Relaxed structures from a DFT study of the surface groups on Ru(0001), with a quarter layer of O in hcp hollows (2×2)

They can include metastable forms, forms that only their symmetry keeps from distorting, and reference structures, such as a clean host or a free molecule. Many lattices were held, and may come from another functional. Learned potentials proposed many of the starting structures, and made any amorphous part.

A slab (4 O and 64 Ru atoms), relaxed in r2SCAN+rVV10 with the first 32 atoms held:
68
Lattice="10.788 0 0 -5.394 9.3427 0 0 0 17" pbc="T T F"
Ru 0 1.557 4.75
Ru 2.697 1.557 4.75
Ru 5.394 1.557 4.75
Ru 8.091 1.557 4.75
Ru -1.349 3.893 4.75
Ru 1.349 3.893 4.75
Ru 4.045 3.893 4.75
Ru 6.743 3.893 4.75
Ru -2.697 6.229 4.75
Ru 0 6.229 4.75
Ru 2.697 6.229 4.75
Ru 5.394 6.229 4.75
Ru -4.045 8.564 4.75
Ru -1.349 8.564 4.75
Ru 1.349 8.564 4.75
Ru 4.046 8.564 4.75
Ru 1.349 0.779 6.876
Ru 4.046 0.779 6.876
Ru 6.743 0.779 6.876
Ru 9.44 0.779 6.876
Ru 0 3.114 6.876
Ru 2.697 3.114 6.876
Ru 5.394 3.114 6.876
Ru 8.091 3.114 6.876
Ru -1.349 5.45 6.876
Ru 1.349 5.45 6.876
Ru 4.046 5.45 6.876
Ru 6.743 5.45 6.876
Ru -2.697 7.786 6.876
Ru 0 7.786 6.876
Ru 2.697 7.786 6.876
Ru 5.394 7.786 6.876
Ru 2.702 1.526 9.027
Ru 8.096 1.526 9.027
Ru 0.007 1.553 8.966
Ru 5.401 1.553 8.966
Ru -1.32 3.903 9.027
Ru 1.323 3.907 9.024
Ru 4.074 3.903 9.027
Ru 6.717 3.907 9.024
Ru -2.69 6.225 8.966
Ru 0.005 6.198 9.027
Ru 2.704 6.225 8.966
Ru 5.399 6.198 9.027
Ru -4.017 8.574 9.027
Ru -1.374 8.578 9.024
Ru 1.377 8.574 9.027
Ru 4.02 8.578 9.024
Ru 2.696 3.113 11.021
Ru 8.09 3.113 11.021
Ru -0.001 7.785 11.021
Ru 5.393 7.785 11.021
Ru 1.435 0.728 11.118
Ru 3.967 0.732 11.118
Ru 6.829 0.728 11.118
Ru 9.361 0.732 11.117
Ru 0 3.204 11.117
Ru 5.394 3.204 11.117
Ru -1.262 5.399 11.118
Ru 1.27 5.404 11.117
Ru 4.132 5.399 11.118
Ru 6.664 5.404 11.117
Ru -2.697 7.875 11.117
Ru 2.697 7.875 11.117
O 0.006 1.553 12.254
O 5.4 1.553 12.254
O -2.691 6.224 12.254
O 2.703 6.224 12.254

A slab (4 O and 64 Ru atoms), relaxed in rev-vdW-DF2 with the first 32 atoms held:
68
Lattice="10.788 0 0 -5.394 9.3427 0 0 0 17" pbc="T T F"
Ru 0 1.557 4.75
Ru 2.697 1.557 4.75
Ru 5.394 1.557 4.75
Ru 8.091 1.557 4.75
Ru -1.349 3.893 4.75
Ru 1.349 3.893 4.75
Ru 4.045 3.893 4.75
Ru 6.743 3.893 4.75
Ru -2.697 6.229 4.75
Ru 0 6.229 4.75
Ru 2.697 6.229 4.75
Ru 5.394 6.229 4.75
Ru -4.045 8.564 4.75
Ru -1.349 8.564 4.75
Ru 1.349 8.564 4.75
Ru 4.046 8.564 4.75
Ru 1.349 0.779 6.876
Ru 4.046 0.779 6.876
Ru 6.743 0.779 6.876
Ru 9.44 0.779 6.876
Ru 0 3.114 6.876
Ru 2.697 3.114 6.876
Ru 5.394 3.114 6.876
Ru 8.091 3.114 6.876
Ru -1.349 5.45 6.876
Ru 1.349 5.45 6.876
Ru 4.046 5.45 6.876
Ru 6.743 5.45 6.876
Ru -2.697 7.786 6.876
Ru 0 7.786 6.876
Ru 2.697 7.786 6.876
Ru 5.394 7.786 6.876
Ru 2.701 1.531 9.031
Ru 8.095 1.531 9.031
Ru 0.006 1.554 8.976
Ru 5.4 1.554 8.976
Ru -1.324 3.903 9.032
Ru 1.325 3.907 9.028
Ru 4.07 3.903 9.032
Ru 6.719 3.907 9.028
Ru -2.691 6.226 8.976
Ru 0.004 6.202 9.031
Ru 2.703 6.226 8.976
Ru 5.398 6.202 9.031
Ru -4.021 8.574 9.032
Ru -1.372 8.578 9.028
Ru 1.373 8.574 9.032
Ru 4.022 8.578 9.028
Ru 2.695 3.115 11.037
Ru 8.089 3.115 11.037
Ru -0.002 7.787 11.037
Ru 5.392 7.787 11.037
Ru 1.431 0.731 11.132
Ru 3.97 0.737 11.131
Ru 6.825 0.731 11.132
Ru 9.364 0.737 11.131
Ru -0.001 3.201 11.13
Ru 5.393 3.201 11.13
Ru -1.266 5.402 11.132
Ru 1.273 5.408 11.131
Ru 4.128 5.402 11.132
Ru 6.667 5.408 11.131
Ru -2.698 7.872 11.13
Ru 2.696 7.872 11.13
O 0.006 1.554 12.283
O 5.4 1.554 12.283
O -2.691 6.226 12.283
O 2.703 6.226 12.283

A slab (4 O and 64 Ru atoms), relaxed in PBEsol with the first 32 atoms held:
68
Lattice="10.788 0 0 -5.394 9.3427 0 0 0 17" pbc="T T F"
Ru 0 1.557 4.75
Ru 2.697 1.557 4.75
Ru 5.394 1.557 4.75
Ru 8.091 1.557 4.75
Ru -1.349 3.893 4.75
Ru 1.349 3.893 4.75
Ru 4.045 3.893 4.75
Ru 6.743 3.893 4.75
Ru -2.697 6.229 4.75
Ru 0 6.229 4.75
Ru 2.697 6.229 4.75
Ru 5.394 6.229 4.75
Ru -4.045 8.564 4.75
Ru -1.349 8.564 4.75
Ru 1.349 8.564 4.75
Ru 4.046 8.564 4.75
Ru 1.349 0.779 6.876
Ru 4.046 0.779 6.876
Ru 6.743 0.779 6.876
Ru 9.44 0.779 6.876
Ru 0 3.114 6.876
Ru 2.697 3.114 6.876
Ru 5.394 3.114 6.876
Ru 8.091 3.114 6.876
Ru -1.349 5.45 6.876
Ru 1.349 5.45 6.876
Ru 4.046 5.45 6.876
Ru 6.743 5.45 6.876
Ru -2.697 7.786 6.876
Ru 0 7.786 6.876
Ru 2.697 7.786 6.876
Ru 5.394 7.786 6.876
Ru 2.701 1.528 9.005
Ru 8.095 1.528 9.005
Ru 0.006 1.553 8.953
Ru 5.4 1.553 8.952
Ru -1.321 3.903 9.005
Ru 1.323 3.907 9.003
Ru 4.073 3.903 9.005
Ru 6.717 3.907 9.003
Ru -2.691 6.225 8.953
Ru 0.004 6.199 9.005
Ru 2.703 6.225 8.953
Ru 5.398 6.199 9.005
Ru -4.018 8.575 9.005
Ru -1.374 8.579 9.003
Ru 1.376 8.575 9.005
Ru 4.02 8.579 9.003
Ru 2.696 3.115 10.987
Ru 8.09 3.115 10.987
Ru -0.001 7.786 10.987
Ru 5.393 7.786 10.987
Ru 1.432 0.73 11.08
Ru 3.969 0.736 11.08
Ru 6.826 0.73 11.08
Ru 9.363 0.736 11.08
Ru -0.001 3.203 11.081
Ru 5.393 3.203 11.081
Ru -1.265 5.402 11.08
Ru 1.272 5.407 11.08
Ru 4.129 5.402 11.08
Ru 6.666 5.407 11.08
Ru -2.698 7.874 11.081
Ru 2.696 7.874 11.081
O 0.006 1.554 12.205
O 5.4 1.554 12.205
O -2.691 6.225 12.205
O 2.703 6.225 12.205
